Relaxed structures from a DFT study of an O vacancy holding one H in amorphous In-Ga oxide (In:Ga = 3:1)

They can include metastable forms and reference structures, such as a clean host or a free molecule. Learned potentials proposed many of the starting structures, and made any amorphous part.

A periodic cell (Ga18HIn54O107, charge +1), relaxed in r2SCAN:
180
Lattice="13.2457 0 0 0 13.2457 0 0 0 13.2457" pbc="T T T"
In 3.674 8.283 0.05
O 5.623 11.849 0.007
O 10.04 4.974 0.088
Ga 7.257 8.457 0.322
O 1.878 11.348 0.3
In 13.062 11.478 0.334
O 6.498 1.262 0.369
O 3.542 0.229 0.485
In 12.073 5.004 0.595
In 12.871 1.75 0.67
O 11.576 10.078 0.755
O 3.483 6.21 0.895
O 6.502 3.853 1.018
O 3.718 3.308 1.064
In 8.147 5.201 1.093
O 11.887 13.181 1.095
In 9.724 0.405 1.203
O 9.054 2.453 1.375
O 1.006 5.13 1.468
In 12.262 8.247 1.735
In 5.313 13.143 1.662
O 1.265 1.271 1.836
O 1.071 8.522 1.893
O 8.529 12.122 1.868
Ga 7.242 2.35 1.96
O 12.2 3.348 1.981
O 3.974 8.817 2.023
O 7.334 9.1 2.014
In 2.174 12.579 1.977
In 4.836 4.965 2.055
In 9.215 10.165 2.053
O 11.804 6.259 2.278
O 6.638 6.109 2.471
In 2.077 6.838 2.565
O 0.325 11.57 2.559
In 2.92 2.332 2.681
O 10.332 8.455 2.786
O 9.387 4.953 2.943
O 6.65 0.901 3.027
O 5.654 11.558 2.996
Ga 0.218 4.344 3.141
Ga 4.49 10.166 3.091
O 3.608 0.455 3.215
In 10.374 3.01 3.215
In 11.932 12.675 3.243
O 10.379 0.886 3.268
Ga 10.324 6.549 3.396
O 2.935 11.147 3.53
O 10.651 11.06 3.547
O 3.656 5.967 3.627
O 7.249 3.28 3.688
O 4.424 3.458 3.676
In 1.145 9.919 3.663
In 7.501 12.254 3.742
In 6.982 8.358 3.895
O 1.61 3.247 3.974
O 0.865 5.837 4.05
O 12.666 8.68 4.06
In 7.541 5.257 4.195
O 8.666 7.147 4.317
Ga 11.048 9.459 4.314
O 12.327 3.519 4.426
O 7.998 10.236 4.41
In 5.719 2.195 4.718
O 5.151 9.284 4.66
O 2.107 8.409 4.806
O 12.546 0.366 4.987
In 3.982 7.448 5.086
In 3.422 12.665 5.081
In 3.034 4.395 5.158
O 11.11 6.286 5.154
O 6.056 6.778 5.208
O 9.856 2.899 5.308
O 5.362 0.209 5.44
In 0.453 2.118 5.435
In 0.079 7.052 5.466
O 0.854 10.897 5.613
O 8.539 12.81 5.575
In 10.461 0.859 5.941
O 10.337 9.187 5.957
O 1.976 0.666 6.084
In 11.482 4.278 6.098
O 8.125 5.329 6.286
O 2.827 6.082 6.312
In 9.496 7.224 6.271
In 8.788 10.673 6.308
O 4.355 3.165 6.354
O 6.819 2.385 6.58
O 3.473 11.194 6.619
In 0.071 12.47 6.638
In 1.976 9.498 6.744
In 6.896 0.167 6.808
O 1.608 3.397 6.751
In 5.221 10.005 6.799
O 12.122 2.14 6.929
Ga 6.742 6.462 6.922
O 11.183 12.301 6.935
In 8.658 3.342 7.048
O 0.249 8.365 7.024
O 12.934 5.526 7.123
O 3.925 8.399 7.084
O 6.844 11.164 7.227
O 7.664 8.001 7.354
In 3.003 1.987 7.61
Ga 5.782 3.609 7.712
O 9.412 1.468 7.764
O 5.482 5.5 7.806
O 10.412 4.265 7.872
Ga 0.948 4.495 8.08
In 3.647 6.517 8.157
O 10.319 7.356 8.189
In 11.934 8.679 8.29
O 9.402 10.32 8.288
O 4.091 0.404 8.425
O 0.952 12.491 8.532
Ga 10.697 11.596 8.581
O 7.463 3.839 8.731
In 3.093 11.897 8.667
O 6.825 0.183 8.819
In 11.22 2.352 8.832
O 4.746 2.812 8.975
In 11.505 5.699 9.014
O 2.15 9.815 9.023
O 4.762 10.446 8.995
O 12.162 10.55 9.04
O 2.362 5.164 9.084
O 12.833 4.009 9.332
In 8.638 8.417 9.278
O 1.936 2.352 9.508
In 6.502 11.46 9.566
O 12.69 7.285 9.676
O 10.176 12.918 9.707
In 8.493 0.981 9.833
Ga 5.153 1.126 9.883
O 4.355 7.526 9.86
Ga 3.718 9.239 9.995
Ga 8.393 4.594 10.124
O 9.605 2.7 10.234
O 7.771 6.548 10.157
In 0.626 10.845 10.229
In 0.972 0.62 10.283
O 12.237 1.288 10.305
In 3.489 3.852 10.342
O 7.52 9.837 10.411
O 10.135 5.251 10.503
O 2.295 12.206 10.681
O 5.101 12.679 10.817
O 10.031 8.476 10.916
O 6.754 1.555 10.967
In 5.915 6.685 11.056
In 0.251 3.489 11.22
O 5.105 4.826 11.343
O 7.82 12.399 11.255
Ga 11.171 13.057 11.274
O 4.292 2.119 11.425
H 0.278 9.459 11.459
In 0.123 7.496 11.576
Ga 8.604 10.796 11.601
O 12.858 12.253 11.585
O 3.575 9.739 11.741
O 10.416 11.148 11.685
O 7.954 4.094 11.896
O 2.201 4.041 12.01
In 9.801 6.658 11.952
O 0.973 1.628 12.218
O 13.243 5.471 12.164
Ga 6.42 13.204 12.186
In 9.826 3.026 12.316
In 6.091 3.129 12.259
O 2.019 7.264 12.349
In 3.647 11.788 12.304
O 10.062 0.838 12.42
Ga 10.724 9.438 12.412
O 11.936 3.116 12.604
O 5.722 8.011 12.663
In 2.876 2.053 12.912
O 11.614 7.726 12.875
Ga 1.998 5.523 13.102
O 8.756 9.676 13.137
O 8.199 6.935 13.226

A periodic cell (Ga18HIn54O107, charge +1), relaxed in HSE06:
180
Lattice="13.2457 0 0 0 13.2457 0 0 0 13.2457" pbc="T T T"
O 5.582 11.858 0.007
O 10.044 4.947 0.075
In 3.689 8.283 0.055
Ga 7.27 8.421 0.329
O 1.867 11.374 0.308
In 13.061 11.488 0.338
O 6.48 1.251 0.354
O 3.527 0.243 0.488
In 12.065 4.992 0.619
In 12.88 1.753 0.67
O 11.617 10.063 0.73
O 3.488 6.214 0.911
O 6.5 3.833 0.991
O 3.676 3.321 1.084
In 8.149 5.169 1.084
O 11.911 13.187 1.099
In 9.743 0.408 1.205
O 9.045 2.439 1.388
O 1.013 5.131 1.494
In 12.258 8.257 1.734
In 5.296 13.15 1.654
O 1.262 1.28 1.836
O 1.055 8.507 1.935
O 8.547 12.13 1.873
Ga 7.235 2.344 1.952
O 12.207 3.351 1.992
O 3.974 8.861 1.999
O 7.338 9.06 2.022
In 2.163 12.59 1.982
In 4.83 4.954 2.059
In 9.183 10.164 2.065
O 11.78 6.283 2.255
O 6.638 6.054 2.454
In 2.062 6.824 2.578
O 0.33 11.578 2.578
In 2.908 2.331 2.692
O 10.331 8.47 2.775
O 9.396 4.946 2.935
O 6.63 0.905 3.016
O 5.652 11.573 2.988
Ga 4.484 10.184 3.092
O 3.585 0.457 3.213
O 10.409 0.894 3.237
In 10.378 3.002 3.218
Ga 0.231 4.337 3.16
In 11.94 12.682 3.248
Ga 10.317 6.556 3.39
O 10.663 11.068 3.512
O 2.929 11.16 3.542
O 3.649 5.972 3.628
O 7.234 3.284 3.68
O 4.418 3.452 3.683
In 1.143 9.922 3.675
In 7.497 12.272 3.723
In 6.993 8.382 3.921
O 1.619 3.252 3.996
O 0.838 5.851 4.058
O 12.654 8.695 4.082
In 7.554 5.257 4.175
O 8.668 7.146 4.312
Ga 11.035 9.476 4.297
O 12.336 3.514 4.437
O 7.992 10.257 4.381
In 5.727 2.208 4.723
O 5.146 9.294 4.655
O 2.117 8.425 4.813
O 12.547 0.371 4.998
In 3.983 7.455 5.079
In 3.416 12.681 5.079
In 3.056 4.389 5.166
O 11.106 6.285 5.153
O 6.068 6.809 5.199
O 9.872 2.877 5.309
O 5.339 0.239 5.448
In 0.457 2.122 5.454
In 0.038 7.06 5.46
O 0.837 10.882 5.634
O 8.517 12.803 5.572
O 10.279 9.205 5.91
In 10.485 0.867 5.978
O 1.974 0.67 6.087
In 11.49 4.272 6.101
O 8.128 5.308 6.252
O 2.881 6.073 6.302
In 9.514 7.241 6.266
In 8.748 10.672 6.293
O 4.364 3.161 6.36
O 6.828 2.38 6.586
O 3.45 11.215 6.621
In 0.081 12.469 6.639
In 1.969 9.493 6.741
In 6.876 0.155 6.797
O 1.616 3.393 6.763
In 5.175 10.025 6.791
O 12.132 2.155 6.941
Ga 6.764 6.447 6.899
In 8.667 3.337 7.043
O 0.265 8.336 7.034
O 11.21 12.326 6.959
O 12.932 5.51 7.135
O 3.912 8.409 7.081
O 6.811 11.147 7.192
O 7.713 7.956 7.358
In 3.016 1.991 7.61
Ga 5.793 3.609 7.716
O 9.431 1.477 7.767
O 5.497 5.502 7.786
O 10.421 4.258 7.863
Ga 0.951 4.486 8.092
In 3.667 6.513 8.145
O 10.365 7.373 8.176
O 9.377 10.331 8.257
O 4.083 0.408 8.435
In 12.006 8.64 8.355
O 0.95 12.495 8.533
Ga 10.688 11.576 8.571
O 7.481 3.861 8.717
In 3.08 11.908 8.67
O 6.849 0.148 8.803
In 11.23 2.349 8.839
O 4.756 2.813 8.977
In 11.496 5.681 9.011
O 2.14 9.835 9.024
O 4.747 10.464 8.998
O 12.15 10.527 9.049
O 2.386 5.157 9.066
In 8.656 8.419 9.271
O 12.843 4.007 9.362
O 1.956 2.348 9.499
In 6.49 11.458 9.573
O 12.7 7.231 9.717
O 10.149 12.88 9.715
In 8.496 0.969 9.82
O 4.338 7.539 9.847
Ga 5.144 1.126 9.889
Ga 3.703 9.253 9.994
Ga 8.352 4.652 10.121
O 7.731 6.563 10.145
O 9.632 2.659 10.231
In 0.615 10.872 10.223
In 0.976 0.643 10.279
O 12.235 1.24 10.275
In 3.496 3.853 10.338
O 7.532 9.845 10.385
O 10.103 5.274 10.482
O 2.283 12.221 10.683
O 5.093 12.683 10.815
O 6.752 1.544 10.942
O 10.013 8.459 10.925
In 5.884 6.695 11.041
In 0.265 3.527 11.251
O 5.124 4.822 11.312
O 7.798 12.382 11.272
Ga 11.167 13.049 11.262
O 4.298 2.135 11.431
H 0.279 9.453 11.425
In 0.134 7.49 11.605
Ga 8.595 10.786 11.605
O 12.846 12.239 11.592
O 3.584 9.738 11.746
O 10.401 11.134 11.693
O 7.967 4.073 11.872
O 2.214 4.067 12.004
In 9.826 6.65 11.969
O 0.985 1.661 12.211
In 6.111 3.123 12.232
O 0.001 5.473 12.213
Ga 6.402 13.196 12.186
In 9.842 3.017 12.286
In 3.626 11.79 12.309
O 10.085 0.837 12.434
O 2.017 7.269 12.385
Ga 10.721 9.436 12.411
O 11.948 3.11 12.608
O 5.732 7.988 12.665
In 2.887 2.066 12.914
O 11.614 7.726 12.864
Ga 2.008 5.525 13.13
O 8.748 9.665 13.146
O 8.226 6.91 13.239

A periodic cell (Ga18HIn54O107, charge -1), relaxed in r2SCAN:
180
Lattice="13.2457 0 0 0 13.2457 0 0 0 13.2457" pbc="T T T"
O 9.995 4.979 0.101
O 3.504 0.104 0.346
In 3.544 8.511 0.252
Ga 7.24 8.514 0.32
O 6.46 1.315 0.354
In 13.005 11.502 0.353
In 12.066 4.986 0.59
In 12.871 1.726 0.707
O 11.356 10.151 0.82
O 3.547 6.193 0.925
O 3.62 3.298 1.037
O 6.462 3.866 1.02
O 3.453 10.705 1.035
In 8.094 5.246 1.077
O 11.81 13.209 1.17
In 9.702 0.437 1.254
O 9.03 2.46 1.411
O 0.965 5.147 1.395
In 5.311 13.068 1.6
In 12.244 8.295 1.736
O 1.304 1.166 1.769
O 1.056 8.571 1.908
O 8.539 12.136 1.91
In 2.214 12.373 1.852
Ga 7.202 2.353 1.954
O 12.207 3.35 2.007
O 7.427 9.109 2.024
In 9.311 10.202 1.979
In 4.824 4.936 2.092
O 11.75 6.298 2.219
O 3.936 8.438 2.374
O 6.618 6.108 2.454
In 2.118 6.886 2.572
O 0.33 11.559 2.615
In 2.896 2.241 2.668
O 10.328 8.474 2.827
Ga 4.301 10.188 2.843
O 9.357 4.987 2.935
O 5.627 11.476 2.93
O 6.618 0.883 3
O 3.61 0.347 3.106
Ga 0.226 4.341 3.128
In 10.353 3.052 3.227
In 11.93 12.679 3.286
O 10.373 0.923 3.394
Ga 10.3 6.582 3.392
O 4.392 3.378 3.641
O 10.645 11.076 3.611
O 7.214 3.304 3.675
O 3.628 5.882 3.667
O 2.871 11.105 3.671
In 7.432 12.207 3.737
In 1.084 9.927 3.756
O 1.598 3.226 3.943
In 6.935 8.454 3.91
O 0.838 5.863 3.98
O 12.634 8.663 4.089
In 7.52 5.296 4.188
O 8.621 7.193 4.319
O 12.328 3.547 4.442
Ga 11.028 9.464 4.358
O 7.963 10.265 4.5
In 5.714 2.185 4.697
O 5.123 9.343 4.677
O 2.032 8.379 4.854
O 12.565 0.364 5.014
In 3.966 7.504 5.006
In 3.017 4.385 5.149
O 11.066 6.309 5.145
In 3.4 12.656 5.058
O 6.023 6.795 5.181
O 9.819 2.986 5.308
O 5.345 0.204 5.415
In 0.431 2.127 5.437
In 0.142 7.052 5.475
O 8.501 12.843 5.556
O 0.762 10.87 5.703
In 10.416 0.892 5.875
O 10.337 9.212 6.018
O 1.986 0.693 6.062
In 11.451 4.33 6.088
O 4.321 3.157 6.343
O 8.086 5.367 6.289
O 2.776 6.102 6.271
In 9.456 7.25 6.268
In 8.799 10.739 6.344
O 6.794 2.427 6.564
O 1.576 3.409 6.745
In 5.19 10.04 6.739
O 3.432 11.229 6.655
In 0.018 12.477 6.686
In 6.883 0.208 6.785
In 1.957 9.507 6.786
O 12.075 2.136 6.909
Ga 6.692 6.503 6.902
O 11.111 12.31 6.915
In 8.629 3.398 7.06
O 12.921 5.555 7.082
O 0.244 8.345 7.057
O 3.902 8.41 7.073
O 6.809 11.213 7.247
O 7.62 8.03 7.354
In 2.964 1.987 7.609
O 9.357 1.5 7.715
Ga 5.738 3.627 7.696
O 5.437 5.507 7.752
O 10.395 4.296 7.87
Ga 0.91 4.532 8.057
In 3.613 6.525 8.107
O 10.256 7.37 8.199
In 11.885 8.691 8.248
O 9.349 10.381 8.341
O 4.059 0.421 8.444
Ga 10.687 11.622 8.6
O 0.946 12.53 8.561
O 7.415 3.865 8.742
In 3.074 11.908 8.711
O 6.776 0.263 8.79
In 11.194 2.362 8.802
O 4.709 2.849 8.978
O 2.109 9.829 9.006
O 4.734 10.449 8.997
O 12.165 10.569 8.981
O 2.332 5.181 9.056
In 11.446 5.714 9.066
O 12.799 4.045 9.288
In 8.564 8.408 9.3
O 1.919 2.337 9.508
In 6.491 11.491 9.489
O 10.252 13.044 9.639
O 12.629 7.318 9.666
In 8.476 1.03 9.77
O 4.275 7.51 9.847
Ga 5.13 1.158 9.87
Ga 3.667 9.226 9.948
Ga 8.204 4.757 10.142
O 7.538 6.602 10.118
O 9.621 2.688 10.229
In 0.959 0.606 10.325
O 12.262 1.45 10.338
In 3.406 3.858 10.345
In 0.595 10.842 10.252
O 7.453 9.863 10.399
O 9.965 5.333 10.467
O 2.302 12.158 10.769
O 5.141 12.694 10.792
O 9.964 8.464 10.924
O 6.738 1.614 10.95
O 7.874 12.468 11.109
In 0.116 3.464 11.209
In 5.757 6.77 11.179
Ga 11.145 13.151 11.256
O 4.252 2.14 11.419
O 5.009 4.862 11.384
H 0.282 9.397 11.371
Ga 8.566 10.837 11.544
O 12.821 12.341 11.478
In 0.117 7.441 11.566
O 10.393 11.159 11.583
O 3.471 9.689 11.693
O 7.886 4.119 11.891
O 2.075 4.091 11.98
O 12.847 5.457 11.96
In 9.872 6.673 12.018
Ga 6.52 0.043 12.124
O 0.934 1.65 12.225
In 9.771 3.041 12.29
In 6.021 3.162 12.269
In 3.895 11.659 12.298
O 10.006 0.84 12.437
Ga 10.668 9.487 12.386
O 1.942 7.237 12.502
O 11.865 3.066 12.675
O 5.621 8.128 12.773
In 2.836 1.984 12.905
O 11.617 7.839 12.871
O 8.692 9.737 13.08
Ga 2.152 5.477 13.178
O 8.138 6.964 13.155
O 5.891 11.893 13.176

A periodic cell (Ga18HIn54O107, charge -1), relaxed in HSE06:
180
Lattice="13.2457 0 0 0 13.2457 0 0 0 13.2457" pbc="T T T"
O 10.01 4.971 0.072
In 3.553 8.503 0.238
O 3.494 0.108 0.341
O 6.475 1.298 0.343
Ga 7.239 8.49 0.333
In 13.023 11.503 0.347
In 12.054 4.986 0.624
In 12.871 1.744 0.687
O 11.35 10.131 0.815
O 3.447 6.15 0.91
O 6.488 3.845 0.999
O 3.427 10.733 1.038
O 3.705 3.214 1.071
In 8.102 5.215 1.083
O 11.819 13.244 1.203
In 9.726 0.44 1.254
O 9.033 2.424 1.473
O 0.952 5.107 1.464
In 5.283 13.071 1.592
O 1.322 1.216 1.718
In 12.221 8.305 1.745
In 2.177 12.382 1.839
O 8.567 12.141 1.9
Ga 7.194 2.338 1.961
O 12.172 3.334 2.008
O 1.018 8.539 1.961
O 7.438 9.096 2.027
In 9.315 10.2 1.956
In 4.782 4.925 2.052
O 11.715 6.322 2.207
O 3.938 8.454 2.329
O 6.586 6.055 2.43
In 2.095 6.85 2.562
In 2.895 2.234 2.687
O 0.339 11.584 2.696
O 10.317 8.481 2.829
Ga 4.272 10.207 2.802
O 9.347 4.984 2.923
O 5.616 11.481 2.917
O 6.585 0.874 2.995
O 3.562 0.329 3.103
Ga 0.234 4.326 3.148
In 10.347 3.034 3.234
In 11.934 12.684 3.308
Ga 10.277 6.585 3.391
O 10.383 0.911 3.46
O 10.644 11.081 3.58
O 7.193 3.299 3.68
O 4.377 3.386 3.664
O 3.618 5.893 3.655
O 2.867 11.09 3.689
In 7.43 12.208 3.702
In 1.075 9.927 3.783
In 6.929 8.474 3.917
O 1.607 3.219 3.965
O 0.816 5.865 4.006
O 12.61 8.686 4.128
In 7.5 5.297 4.163
O 8.601 7.188 4.309
O 12.336 3.537 4.442
Ga 10.998 9.48 4.351
O 7.928 10.281 4.482
In 5.704 2.203 4.711
O 5.113 9.322 4.682
O 2.02 8.381 4.882
O 12.595 0.373 5.027
In 3.953 7.502 5.003
In 3.034 4.385 5.149
O 11.049 6.306 5.143
In 3.375 12.655 5.052
O 6.022 6.802 5.172
O 9.831 2.996 5.304
O 5.29 0.246 5.43
In 0.442 2.135 5.459
In 0.11 7.072 5.466
O 8.456 12.827 5.553
O 0.756 10.848 5.744
In 10.428 0.902 5.867
O 10.255 9.227 5.976
O 1.995 0.702 6.075
In 11.458 4.327 6.076
O 8.085 5.347 6.251
O 2.84 6.087 6.272
In 9.459 7.26 6.255
In 8.731 10.731 6.332
O 4.328 3.167 6.361
O 6.795 2.416 6.573
In 5.139 10.046 6.72
O 3.41 11.242 6.661
In 0.032 12.477 6.682
In 6.84 0.189 6.767
O 1.585 3.41 6.765
In 1.945 9.491 6.806
O 12.08 2.174 6.902
Ga 6.706 6.481 6.874
O 11.144 12.354 6.924
In 8.633 3.391 7.04
O 12.917 5.544 7.092
O 0.246 8.312 7.084
O 3.881 8.415 7.084
O 6.759 11.19 7.226
O 7.653 7.981 7.365
In 2.977 1.995 7.614
O 9.385 1.512 7.698
Ga 5.75 3.626 7.704
O 5.461 5.51 7.761
O 10.4 4.292 7.854
Ga 0.921 4.537 8.071
In 3.64 6.519 8.107
O 10.291 7.387 8.18
In 11.94 8.658 8.324
O 9.321 10.406 8.306
O 4.048 0.429 8.465
Ga 10.677 11.618 8.568
O 0.945 12.533 8.559
O 7.441 3.89 8.72
In 3.068 11.915 8.711
O 6.801 0.224 8.767
In 11.197 2.37 8.784
O 4.725 2.845 8.983
In 11.434 5.703 9.028
O 2.097 9.834 9.021
O 4.715 10.462 8.995
O 12.145 10.556 8.977
O 2.364 5.174 9.054
O 12.82 4.081 9.335
In 8.577 8.419 9.281
O 1.931 2.342 9.515
In 6.476 11.485 9.483
O 10.223 13.013 9.642
In 8.474 1.011 9.746
O 12.617 7.263 9.725
O 4.283 7.521 9.842
Ga 5.119 1.153 9.888
Ga 3.663 9.236 9.951
Ga 8.217 4.753 10.137
O 9.627 2.657 10.203
O 7.58 6.608 10.168
In 0.581 10.884 10.23
In 0.958 0.62 10.319
O 12.259 1.449 10.299
In 3.445 3.859 10.351
O 7.466 9.875 10.366
O 9.995 5.318 10.473
O 2.298 12.168 10.759
O 5.145 12.686 10.789
O 6.741 1.597 10.926
O 9.948 8.456 10.913
O 7.873 12.464 11.128
In 0.2 3.492 11.216
In 5.759 6.763 11.156
Ga 11.163 13.194 11.217
O 5.075 4.844 11.344
H 0.244 9.434 11.347
O 4.268 2.139 11.43
O 12.812 12.363 11.429
Ga 8.569 10.832 11.531
In 0.107 7.503 11.6
O 10.39 11.14 11.59
O 3.527 9.701 11.699
O 7.922 4.084 11.871
O 2.152 4.077 11.997
In 9.814 6.677 11.997
Ga 6.516 0.031 12.124
O 0.945 1.67 12.21
In 9.825 3.057 12.233
O 13.168 5.489 12.168
In 6.055 3.14 12.26
In 3.881 11.672 12.302
O 10.07 0.878 12.45
Ga 10.656 9.478 12.384
O 1.944 7.333 12.506
O 11.915 3.124 12.638
O 5.635 8.083 12.77
In 2.846 1.994 12.916
O 11.595 7.822 12.853
Ga 1.977 5.533 13.127
O 8.675 9.721 13.068
O 8.161 6.948 13.207
O 5.86 11.902 13.179

A periodic cell (Ga18HIn54O107, charge +1), relaxed in r2SCAN:
180
Lattice="13.2457 0 0 0 13.2457 0 0 0 13.2457" pbc="T T T"
O 5.534 11.852 0.038
O 9.948 5.042 0.068
In 3.567 8.319 0.09
Ga 2.31 5.266 0.186
O 1.904 11.343 0.327
In 13.081 11.313 0.308
O 6.433 1.263 0.386
Ga 7.087 8.496 0.396
O 3.49 0.302 0.5
In 12.041 5.011 0.484
O 11.641 9.732 0.547
In 12.815 1.743 0.66
O 3.442 3.521 0.999
O 6.468 3.847 1.032
O 11.864 13.117 1.059
In 9.71 0.355 1.204
In 8.119 5.221 1.179
O 3.584 6.22 1.177
O 9.031 2.426 1.341
O 0.856 4.841 1.292
In 5.26 13.134 1.7
O 1.16 1.258 1.915
Ga 7.226 2.325 1.948
O 12.073 3.33 1.942
In 12.378 8.28 1.908
O 1.154 8.633 1.918
In 9.186 10.091 1.942
O 8.509 12.078 1.861
In 2.132 12.601 1.974
O 11.709 6.346 2.083
O 3.938 8.781 2.11
O 7.279 9.045 2.119
In 4.909 4.946 2.213
O 0.289 11.532 2.514
In 2.855 2.349 2.627
O 6.672 6.079 2.58
In 2.33 7.125 2.751
O 10.323 8.467 2.812
O 6.659 0.873 3.026
Ga 0.236 4.359 3.049
O 9.405 4.952 2.964
O 5.641 11.537 3.019
O 3.587 0.485 3.2
In 10.372 2.997 3.198
Ga 4.481 10.147 3.174
In 11.93 12.684 3.205
O 10.344 0.866 3.27
Ga 10.322 6.572 3.369
O 10.655 11.045 3.429
O 2.933 11.179 3.535
O 4.426 3.365 3.611
O 7.25 3.273 3.679
In 1.146 9.983 3.711
In 7.513 12.21 3.742
O 3.734 5.928 3.813
O 0.828 5.971 3.807
O 1.628 3.319 3.965
In 6.994 8.355 4.009
O 12.659 8.73 4.061
In 7.602 5.229 4.267
Ga 11.008 9.496 4.313
O 12.358 3.576 4.384
O 8.692 7.135 4.354
O 7.989 10.224 4.478
In 5.734 2.148 4.697
O 2.182 8.398 4.731
O 5.139 9.284 4.748
O 12.552 0.38 4.941
O 11.143 6.294 5.107
In 3.423 12.679 5.079
In 3.059 4.379 5.207
O 9.867 2.898 5.287
O 6.102 6.791 5.292
In 4.037 7.422 5.252
O 5.368 0.181 5.435
In 0.454 2.148 5.383
In 0.117 6.985 5.423
O 0.86 10.947 5.614
O 8.519 12.789 5.597
In 10.451 0.838 5.908
O 10.361 9.205 5.975
O 1.97 0.687 6.052
In 11.482 4.267 6.084
O 4.365 3.12 6.329
O 8.164 5.308 6.328
In 9.54 7.223 6.283
O 2.773 6.068 6.394
In 8.749 10.65 6.355
O 6.821 2.352 6.569
O 3.47 11.224 6.621
In 0.089 12.542 6.631
O 1.625 3.385 6.743
In 1.966 9.545 6.746
In 6.868 0.13 6.839
O 12.13 2.131 6.885
O 0.26 8.386 6.891
In 5.175 10.015 6.896
O 11.201 12.308 6.909
In 8.667 3.296 7.028
O 12.962 5.497 7.03
Ga 6.785 6.436 7
O 3.846 8.421 7.155
O 6.823 11.14 7.298
O 7.707 7.983 7.374
In 2.989 1.961 7.614
Ga 5.765 3.583 7.683
O 9.435 1.442 7.76
O 5.455 5.467 7.768
O 10.423 4.237 7.878
Ga 0.947 4.511 8.044
In 3.634 6.522 8.246
O 10.328 7.369 8.212
In 11.99 8.665 8.205
O 9.413 10.313 8.299
O 4.126 0.397 8.405
Ga 10.711 11.595 8.544
O 0.927 12.598 8.529
O 7.447 3.835 8.681
In 3.079 11.923 8.701
In 11.227 2.318 8.799
O 6.819 0.138 8.855
O 2.073 9.991 8.928
O 4.754 2.811 8.981
O 12.137 10.526 9.026
O 2.32 5.166 9.119
In 11.48 5.684 9.086
O 4.687 10.416 9.073
O 12.832 3.975 9.283
In 8.685 8.445 9.282
O 1.976 2.346 9.498
O 12.776 7.217 9.465
In 6.458 11.399 9.632
O 10.171 12.868 9.714
O 4.593 7.576 9.775
In 8.487 0.86 9.899
Ga 5.168 1.119 9.879
H 2.173 7.88 10.047
Ga 3.529 9.112 9.99
Ga 8.491 4.254 10.083
In 0.594 10.885 10.226
In 0.94 0.682 10.286
O 12.185 1.255 10.292
O 9.575 2.615 10.253
In 3.479 3.858 10.338
O 7.818 6.724 10.281
O 7.598 9.836 10.42
O 10.058 5.172 10.469
O 2.255 12.266 10.703
O 5.08 12.685 10.839
O 6.748 1.542 10.986
In 5.935 6.723 11.139
O 10.209 8.325 11.075
In 0.186 3.655 11.24
In 0.696 7.344 11.15
O 7.803 12.358 11.33
Ga 11.172 13.053 11.281
O 4.286 2.145 11.434
O 5.077 4.857 11.385
O 13.142 9.356 11.535
O 12.845 12.255 11.624
O 3.413 9.719 11.733
Ga 8.62 10.743 11.704
O 10.423 11.136 11.708
In 9.395 6.564 11.83
O 7.937 4.056 11.864
O 12.814 5.669 11.88
Ga 11.318 9.526 11.902
O 2.13 4.123 11.958
O 0.907 1.708 12.214
Ga 6.386 13.187 12.22
In 6.069 3.142 12.259
In 3.601 11.78 12.296
O 10.031 0.814 12.419
In 9.776 2.995 12.395
O 11.878 3.124 12.572
O 2.069 7.007 12.639
O 5.573 8.073 12.71
In 2.823 2.072 12.86
O 7.933 6.9 13.243
O 8.463 9.709 13.198
